Relaxed structures from a DFT study of interstitial Al at the Frank partial of vacancy type in Si (Fd-3m)

They can include metastable forms and reference structures, such as a clean host or a free molecule. Learned potentials proposed many of the starting structures, and made any amorphous part.

The defect in the dipole's cell (AlSi616, net moment 1 μB), relaxed in r2SCAN:
617
Lattice="21.269 -20.057 -2.2998 19.0102 20.057 1.6686 0 0 15.3992" pbc="T T T"
Si 29.67 -3.226 -0.695
Si 31.875 -7.066 -0.578
Si 34.042 -6.045 -0.598
Si 34.067 -3.649 -0.629
Si 36.295 -2.784 -0.63
Si 29.714 -10.601 -0.453
Si 22.995 -13.393 -0.361
Si 23.024 -11.045 -0.366
Si 25.249 -10.18 -0.395
Si 25.281 -7.828 -0.397
Si 20.736 -7.302 -0.36
Si 27.463 -6.831 -0.433
Si 20.723 -4.996 -0.355
Si 27.541 -4.455 -0.43
Si 22.923 -4.223 -0.371
Si 18.592 -1.136 -0.364
Si 18.442 -17.277 -0.335
Si 20.714 -16.527 -0.345
Si 20.741 -14.178 -0.34
Si 16.189 -13.318 -0.299
Si 16.201 -10.957 -0.293
Si 18.482 -10.342 -0.329
Si 18.496 -8.024 -0.337
Si 14.019 -6.882 -0.292
Si 14.035 -4.548 -0.328
Si 16.341 -4.17 -0.343
Si 22.731 -1.944 -0.289
Si 11.761 -9.715 -0.193
Si 11.729 -7.328 -0.162
Si 24.83 -1.107 -0.243
Si 7.36 -6.054 -0.083
Si 24.815 1.161 -0.138
Si 7.394 -3.637 -0.042
Si 9.663 -2.887 -0.047
Si 2.823 -0.383 0.043
Si 27.086 1.404 -0.003
Si 7.313 0.438 0.13
Si 9.548 -0.349 0.241
Si 30.76 0.375 1.099
Al 28.381 -2.024 1.157
Si 32.989 -0.426 1.217
Si 30.741 -6.346 1.349
Si 30.807 -3.94 1.285
Si 32.949 -2.862 1.298
Si 13.176 -1.367 1.277
Si 39.708 -0.38 1.305
Si 37.463 0.397 1.283
Si 15.454 -1.137 1.435
Si 30.627 2.929 1.387
Si 32.896 3.667 1.371
Si 32.925 6.082 1.411
Si 26.368 -13.264 1.535
Si 26.398 -10.892 1.522
Si 28.576 -9.889 1.479
Si 28.623 -7.506 1.47
Si 24.117 -7.163 1.533
Si 24.093 -4.837 1.547
Si 26.283 -3.861 1.519
Si 15.427 1.128 1.531
Si 28.555 7.355 1.492
Si 28.522 9.742 1.521
Si 21.864 -17.29 1.577
Si 24.121 -16.494 1.569
Si 17.322 -14.123 1.617
Si 24.142 -14.132 1.561
Si 19.598 -13.426 1.59
Si 19.622 -11.088 1.591
Si 21.874 -10.325 1.563
Si 15.111 -10.094 1.641
Si 21.89 -7.994 1.561
Si 15.108 -7.749 1.627
Si 17.398 -7.242 1.592
Si 17.418 -4.945 1.582
Si 19.637 -4.227 1.576
Si 12.966 -3.655 1.595
Si 19.601 -1.921 1.572
Si 21.743 -1.147 1.635
Si 17.534 1.951 1.606
Si 26.265 6.909 1.618
Si 21.799 10.359 1.65
Si 24.081 10.979 1.617
Si 24.096 13.341 1.625
Si 12.837 -10.644 1.714
Si 21.697 1.153 1.683
Si 17.355 4.23 1.679
Si 23.944 4.19 1.666
Si 12.771 4.424 1.737
Si 26.247 4.575 1.656
Si 19.555 5.007 1.671
Si 19.545 7.313 1.676
Si 14.988 7.81 1.712
Si 21.784 8.04 1.657
Si 15.021 10.17 1.711
Si 17.25 11.044 1.684
Si 17.282 13.396 1.679
Si 19.537 14.187 1.661
Si 19.568 16.537 1.667
Si 21.84 17.29 1.661
Si 8.414 -6.998 1.826
Si 10.659 -6.37 1.788
Si 10.662 -3.952 1.836
Si 25.926 -1.541 1.752
Si 23.841 1.919 1.783
Si 12.798 6.802 1.75
Si 10.565 10.591 1.755
Si 3.98 -3.554 1.91
Si 6.25 -2.804 1.9
Si 3.996 2.797 1.944
Si 10.691 3.147 1.931
Si 6.23 3.657 1.934
Si 6.24 6.05 1.907
Si 8.415 7.053 1.873
Si 6.197 -0.391 2.029
Si 27.618 0.237 2.03
Si 3.961 0.404 1.98
Si 10.565 0.681 2.223
Si 29.714 -0.582 2.993
Si 12.603 -0.118 3.145
Si 34.062 -3.647 3.234
Si 29.599 -3.146 3.166
Si 36.293 -2.783 3.226
Si 36.335 -0.39 3.202
Si 34.106 0.413 3.155
Si 31.867 -7.054 3.285
Si 34.04 -6.041 3.256
Si 34.037 2.826 3.278
Si 36.307 3.571 3.266
Si 29.713 -10.6 3.399
Si 25.253 -10.173 3.45
Si 25.285 -7.817 3.448
Si 27.466 -6.812 3.396
Si 27.504 -4.437 3.409
Si 16.448 -1.901 3.381
Si 29.63 3.99 3.352
Si 29.624 6.406 3.396
Si 31.87 7.026 3.353
Si 18.445 -17.275 3.516
Si 20.716 -16.525 3.506
Si 20.743 -14.176 3.511
Si 22.997 -13.39 3.488
Si 23.026 -11.04 3.483
Si 18.484 -10.34 3.522
Si 18.498 -8.022 3.514
Si 20.738 -7.3 3.493
Si 20.728 -4.993 3.499
Si 14.036 -4.547 3.522
Si 16.341 -4.17 3.507
Si 22.93 -4.219 3.492
Si 18.589 -1.135 3.488
Si 18.54 1.164 3.535
Si 14.219 1.584 3.451
Si 25.176 7.774 3.549
Si 25.173 10.118 3.535
Si 27.446 10.671 3.464
Si 16.191 -13.317 3.551
Si 16.202 -10.956 3.558
Si 14.019 -6.881 3.558
Si 22.729 -1.941 3.571
Si 20.682 1.937 3.598
Si 27.322 3.713 3.593
Si 13.971 3.87 3.638
Si 20.649 4.243 3.593
Si 16.16 4.822 3.614
Si 22.866 4.964 3.591
Si 16.156 7.15 3.629
Si 22.887 7.262 3.579
Si 18.383 7.996 3.605
Si 18.402 10.329 3.604
Si 13.878 10.891 3.641
Si 20.656 11.098 3.58
Si 13.91 13.268 3.628
Si 20.683 13.437 3.582
Si 16.137 14.14 3.607
Si 22.961 14.14 3.558
Si 16.162 16.503 3.599
Si 18.419 17.3 3.595
Si 11.761 -9.713 3.657
Si 11.73 -7.326 3.688
Si 24.819 -1.09 3.723
Si 24.836 1.176 3.74
Si 11.662 7.496 3.688
Si 11.7 9.886 3.68
Si 7.36 -6.054 3.767
Si 7.394 -3.636 3.807
Si 9.663 -2.887 3.803
Si 9.546 3.893 3.849
Si 9.557 6.324 3.798
Si 2.823 -0.383 3.893
Si 0.577 0.391 3.87
Si 27.116 1.431 3.945
Si 7.366 2.873 3.862
Si 7.313 0.438 3.98
Si 9.548 -0.348 4.091
Si 30.78 0.414 4.978
Si 32.92 -2.847 5.146
Si 13.176 -1.367 5.128
Si 32.997 -0.412 5.056
Si 37.471 0.398 5.137
Si 30.713 -6.305 5.196
Si 30.738 -3.865 5.153
Si 39.713 -0.38 5.158
Si 30.633 2.935 5.243
Si 32.902 3.668 5.222
Si 28.573 -9.875 5.324
Si 28.612 -7.484 5.314
Si 15.454 -1.138 5.286
Si 32.928 6.083 5.261
Si 28.554 7.362 5.345
Si 21.866 -17.288 5.428
Si 24.123 -16.491 5.419
Si 24.143 -14.129 5.41
Si 19.6 -13.422 5.441
Si 26.37 -13.259 5.384
Si 19.627 -11.083 5.441
Si 26.397 -10.883 5.37
Si 21.881 -10.317 5.413
Si 21.901 -7.984 5.412
Si 17.397 -7.243 5.443
Si 24.13 -7.142 5.383
Si 17.417 -4.945 5.433
Si 24.132 -4.813 5.4
Si 19.635 -4.228 5.428
Si 26.323 -3.863 5.369
Si 12.966 -3.655 5.445
Si 19.594 -1.922 5.426
Si 15.428 1.127 5.38
Si 28.522 9.746 5.373
Si 17.324 -14.12 5.467
Si 15.11 -10.094 5.491
Si 15.107 -7.75 5.477
Si 21.734 -1.15 5.493
Si 21.695 1.151 5.532
Si 17.536 1.95 5.456
Si 17.355 4.229 5.529
Si 23.944 4.199 5.52
Si 26.248 4.586 5.516
Si 19.556 5.006 5.522
Si 26.265 6.917 5.474
Si 19.546 7.313 5.526
Si 21.785 8.039 5.508
Si 21.8 10.358 5.5
Si 17.25 11.044 5.533
Si 24.082 10.979 5.468
Si 24.096 13.341 5.475
Si 17.282 13.397 5.529
Si 19.537 14.187 5.511
Si 19.568 16.537 5.517
Si 21.841 17.29 5.51
Si 12.837 -10.645 5.564
Si 10.658 -6.369 5.638
Si 26.089 -1.576 5.593
Si 23.833 1.931 5.645
Si 12.771 4.424 5.587
Si 12.799 6.802 5.599
Si 14.988 7.811 5.561
Si 15.021 10.171 5.56
Si 10.56 10.598 5.612
Si 8.414 -6.996 5.676
Si 10.662 -3.951 5.686
Si 6.25 -2.803 5.749
Si 8.415 7.053 5.725
Si 3.981 -3.553 5.76
Si 3.961 0.405 5.83
Si 3.996 2.797 5.794
Si 10.691 3.147 5.78
Si 6.23 3.657 5.784
Si 6.24 6.05 5.758
Si 6.198 -0.391 5.88
Si 27.697 0.134 5.889
Si 10.564 0.681 6.072
Si 29.735 -0.654 6.806
Si 12.601 -0.118 6.994
Si 34.104 0.414 7.007
Si 31.857 -7.039 7.124
Si 34.037 -6.04 7.101
Si 34.051 -3.644 7.076
Si 29.591 -3.125 7.072
Si 36.288 -2.784 7.073
Si 36.335 -0.391 7.05
Si 34.04 2.828 7.13
Si 36.308 3.573 7.116
Si 29.712 -10.591 7.244
Si 16.447 -1.901 7.233
Si 29.625 3.988 7.202
Si 29.624 6.404 7.245
Si 31.87 7.025 7.202
Si 23 -13.385 7.338
Si 23.031 -11.033 7.333
Si 25.259 -10.162 7.302
Si 25.295 -7.802 7.301
Si 20.74 -7.3 7.342
Si 27.483 -6.794 7.258
Si 20.733 -4.993 7.347
Si 27.52 -4.415 7.273
Si 22.936 -4.219 7.337
Si 18.588 -1.136 7.342
Si 14.218 1.584 7.299
Si 27.445 10.675 7.315
Si 18.446 -17.275 7.365
Si 20.718 -16.523 7.355
Si 20.745 -14.173 7.36
Si 16.188 -13.319 7.4
Si 16.201 -10.958 7.407
Si 18.484 -10.341 7.371
Si 18.499 -8.022 7.364
Si 14.018 -6.881 7.408
Si 14.035 -4.548 7.372
Si 16.341 -4.171 7.357
Si 22.754 -1.94 7.413
Si 18.54 1.164 7.385
Si 20.683 1.936 7.449
Si 27.322 3.681 7.435
Si 20.65 4.242 7.443
Si 22.866 4.966 7.445
Si 22.886 7.264 7.432
Si 25.175 7.778 7.403
Si 25.172 10.121 7.387
Si 20.656 11.099 7.429
Si 20.684 13.438 7.431
Si 22.961 14.141 7.408
Si 18.421 17.301 7.446
Si 11.76 -9.715 7.507
Si 11.729 -7.327 7.537
Si 24.861 -1.114 7.5
Si 13.971 3.869 7.486
Si 16.159 4.822 7.463
Si 16.156 7.15 7.478
Si 11.664 7.495 7.537
Si 18.383 7.996 7.454
Si 11.702 9.885 7.529
Si 18.402 10.329 7.453
Si 13.88 10.89 7.49
Si 13.911 13.267 7.478
Si 16.138 14.139 7.457
Si 16.164 16.502 7.45
Si 7.36 -6.053 7.617
Si 24.836 1.153 7.582
Si 9.558 6.324 7.647
Si 7.394 -3.636 7.658
Si 9.663 -2.886 7.653
Si 2.825 -0.383 7.745
Si 0.58 0.392 7.722
Si 27.113 1.39 7.749
Si 7.366 2.873 7.712
Si 9.546 3.893 7.699
Si 7.313 0.438 7.83
Si 9.548 -0.348 7.941
Si 30.743 0.375 8.789
Si 32.977 -0.419 8.897
Si 30.745 -3.882 8.996
Si 32.923 -2.857 9
Si 13.173 -1.367 8.977
Si 39.712 -0.379 9.008
Si 37.467 0.398 8.987
Si 30.723 -6.315 9.056
Si 15.45 -1.138 9.135
Si 30.625 2.914 9.08
Si 32.893 3.661 9.071
Si 32.924 6.079 9.111
Si 26.371 -13.257 9.235
Si 26.399 -10.881 9.221
Si 28.578 -9.878 9.178
Si 28.62 -7.488 9.171
Si 24.13 -7.14 9.235
Si 26.32 -3.858 9.225
Si 15.425 1.127 9.229
Si 28.552 7.359 9.192
Si 28.521 9.745 9.222
Si 21.866 -17.287 9.277
Si 24.123 -16.49 9.269
Si 17.322 -14.122 9.316
Si 24.144 -14.127 9.26
Si 19.599 -13.422 9.29
Si 19.626 -11.083 9.291
Si 21.881 -10.317 9.263
Si 15.11 -10.095 9.34
Si 21.902 -7.984 9.261
Si 15.107 -7.75 9.327
Si 17.398 -7.243 9.292
Si 17.42 -4.945 9.282
Si 24.131 -4.812 9.252
Si 19.64 -4.229 9.276
Si 12.964 -3.656 9.295
Si 19.607 -1.923 9.272
Si 21.751 -1.152 9.335
Si 17.532 1.951 9.303
Si 26.265 6.904 9.32
Si 24.08 10.982 9.318
Si 24.095 13.343 9.325
Si 12.836 -10.645 9.413
Si 26.073 -1.572 9.426
Si 21.696 1.148 9.382
Si 17.354 4.23 9.378
Si 23.947 4.185 9.367
Si 12.772 4.421 9.436
Si 26.251 4.568 9.358
Si 19.554 5.007 9.37
Si 12.8 6.798 9.447
Si 19.545 7.314 9.375
Si 14.989 7.809 9.41
Si 21.783 8.042 9.358
Si 15.022 10.169 9.409
Si 21.799 10.36 9.35
Si 17.251 11.044 9.382
Si 17.283 13.396 9.378
Si 19.538 14.187 9.361
Si 19.571 16.537 9.366
Si 21.843 17.291 9.36
Si 8.414 -6.997 9.526
Si 10.658 -6.37 9.487
Si 10.661 -3.952 9.536
Si 23.838 1.913 9.487
Si 10.561 10.608 9.454
Si 3.981 -3.553 9.61
Si 6.25 -2.803 9.6
Si 3.997 2.799 9.644
Si 10.691 3.147 9.63
Si 6.231 3.66 9.634
Si 6.241 6.054 9.607
Si 8.417 7.06 9.572
Si 6.198 -0.39 9.73
Si 27.687 0.135 9.728
Si 3.962 0.406 9.681
Si 10.565 0.681 9.923
Si 29.725 -0.661 10.654
Si 12.602 -0.118 10.845
Si 34.067 -3.648 10.921
Si 29.603 -3.134 10.912
Si 36.297 -2.785 10.918
Si 36.323 -0.391 10.896
Si 34.086 0.41 10.85
Si 31.871 -7.067 10.97
Si 34.042 -6.045 10.953
Si 34.036 2.824 10.977
Si 36.306 3.571 10.965
Si 29.624 3.982 11.043
Si 29.714 -10.597 11.097
Si 27.485 -6.794 11.11
Si 27.525 -4.416 11.123
Si 16.448 -1.902 11.079
Si 29.623 6.4 11.09
Si 31.868 7.024 11.052
Si 18.443 -17.275 11.214
Si 20.716 -16.523 11.205
Si 20.744 -14.173 11.21
Si 23 -13.385 11.188
Si 16.189 -13.319 11.25
Si 23.031 -11.033 11.183
Si 18.483 -10.341 11.221
Si 25.26 -10.162 11.153
Si 18.499 -8.023 11.213
Si 25.295 -7.802 11.152
Si 20.739 -7.301 11.191
Si 20.734 -4.994 11.198
Si 14.034 -4.548 11.221
Si 16.34 -4.171 11.205
Si 22.937 -4.221 11.189
Si 18.589 -1.136 11.183
Si 18.534 1.164 11.232
Si 14.22 1.584 11.15
Si 25.174 7.775 11.246
Si 25.172 10.119 11.234
Si 27.445 10.672 11.164
Si 16.201 -10.958 11.257
Si 14.018 -6.882 11.257
Si 22.756 -1.942 11.265
Si 24.864 -1.119 11.346
Si 20.675 1.936 11.292
Si 27.322 3.672 11.284
Si 13.971 3.869 11.336
Si 20.648 4.242 11.291
Si 16.159 4.822 11.313
Si 22.866 4.963 11.288
Si 16.156 7.149 11.328
Si 22.885 7.261 11.278
Si 18.383 7.996 11.305
Si 18.402 10.329 11.303
Si 13.88 10.889 11.338
Si 20.656 11.099 11.28
Si 13.909 13.267 11.324
Si 20.684 13.438 11.281
Si 16.137 14.139 11.305
Si 22.961 14.141 11.259
Si 16.166 16.502 11.295
Si 18.422 17.301 11.292
Si 11.76 -9.715 11.356
Si 11.729 -7.328 11.387
Si 24.835 1.148 11.434
Si 11.665 7.494 11.382
Si 11.702 9.883 11.37
Si 7.36 -6.054 11.467
Si 7.394 -3.636 11.508
Si 9.663 -2.887 11.503
Si 9.546 3.895 11.548
Si 9.557 6.326 11.495
Si 2.824 -0.383 11.594
Si 0.578 0.393 11.572
Si 27.112 1.379 11.597
Si 7.367 2.874 11.562
Si 7.314 0.438 11.68
Si 9.548 -0.349 11.791
Si 30.732 0.391 12.634
Si 32.966 -0.418 12.75
Si 30.803 -3.938 12.778
Si 32.943 -2.856 12.839
Si 13.176 -1.367 12.827
Si 37.459 0.398 12.834
Si 30.734 -6.353 12.894
Si 39.706 -0.379 12.856
Si 30.626 2.924 12.925
Si 32.895 3.663 12.919
Si 28.575 -9.882 13.031
Si 28.616 -7.495 13.022
Si 15.454 -1.137 12.985
Si 32.925 6.08 12.96
Si 28.553 7.355 13.041
Si 21.864 -17.289 13.127
Si 24.121 -16.492 13.118
Si 24.142 -14.131 13.11
Si 19.598 -13.424 13.14
Si 26.369 -13.261 13.084
Si 19.625 -11.085 13.14
Si 26.397 -10.887 13.073
Si 21.879 -10.32 13.113
Si 21.899 -7.987 13.111
Si 17.396 -7.244 13.141
Si 24.127 -7.146 13.086
Si 17.415 -4.946 13.13
Si 24.134 -4.818 13.104
Si 19.633 -4.229 13.122
Si 26.328 -3.871 13.08
Si 12.966 -3.655 13.144
Si 19.598 -1.923 13.117
Si 15.428 1.128 13.081
Si 28.522 9.742 13.071
Si 17.321 -14.123 13.166
Si 15.109 -10.096 13.189
Si 15.106 -7.751 13.176
Si 21.739 -1.152 13.177
Si 21.681 1.149 13.226
Si 17.535 1.95 13.156
Si 17.355 4.229 13.228
Si 23.943 4.192 13.214
Si 26.247 4.576 13.199
Si 19.555 5.006 13.22
Si 26.263 6.909 13.165
Si 19.545 7.313 13.225
Si 21.784 8.039 13.206
Si 21.8 10.358 13.2
Si 17.25 11.044 13.232
Si 24.081 10.979 13.167
Si 24.096 13.341 13.175
Si 17.282 13.396 13.227
Si 19.537 14.187 13.21
Si 19.569 16.537 13.216
Si 21.841 17.291 13.21
Si 12.835 -10.646 13.263
Si 10.658 -6.37 13.337
Si 26.083 -1.585 13.272
Si 23.818 1.922 13.321
Si 12.771 4.423 13.285
Si 12.799 6.801 13.296
Si 14.988 7.81 13.26
Si 15.021 10.17 13.258
Si 10.567 10.59 13.302
Si 8.414 -6.998 13.375
Si 10.662 -3.952 13.386
Si 6.25 -2.803 13.449
Si 8.416 7.056 13.423
Si 3.98 -3.553 13.46
Si 3.962 0.405 13.53
Si 3.997 2.798 13.494
Si 10.691 3.147 13.48
Si 6.231 3.658 13.483
Si 6.24 6.052 13.457
Si 6.198 -0.391 13.579
Si 27.705 0.111 13.572
Si 10.565 0.681 13.772
Si 29.743 -0.709 14.506
Si 36.32 -0.39 14.747
Si 12.603 -0.118 14.694
Si 34.082 0.409 14.703
Si 34.034 2.826 14.828
Si 36.304 3.57 14.815
Si 16.45 -1.901 14.931
Si 29.623 3.978 14.897
Si 29.623 6.397 14.941
Si 31.868 7.022 14.901
Si 14.219 1.585 15
Si 27.446 10.671 15.013
Si 18.539 1.164 15.086
Si 20.682 1.936 15.148
Si 27.315 3.694 15.127
Si 20.649 4.243 15.142
Si 22.866 4.963 15.139
Si 22.886 7.261 15.129
Si 25.175 7.774 15.097
Si 25.172 10.118 15.084
Si 20.655 11.099 15.129
Si 20.683 13.437 15.131
Si 22.96 14.14 15.108
Si 16.166 16.502 15.145
Si 18.421 17.301 15.143
Si 13.97 3.871 15.187
Si 16.159 4.823 15.163
Si 16.155 7.15 15.178
Si 11.665 7.492 15.234
Si 18.382 7.996 15.154
Si 11.704 9.88 15.224
Si 18.401 10.329 15.153
Si 13.881 10.888 15.189
Si 13.913 13.265 15.175
Si 16.139 14.139 15.155
Si 9.558 6.323 15.346
Si 0.576 0.392 15.419
Si 7.366 2.873 15.411
Si 9.546 3.893 15.398
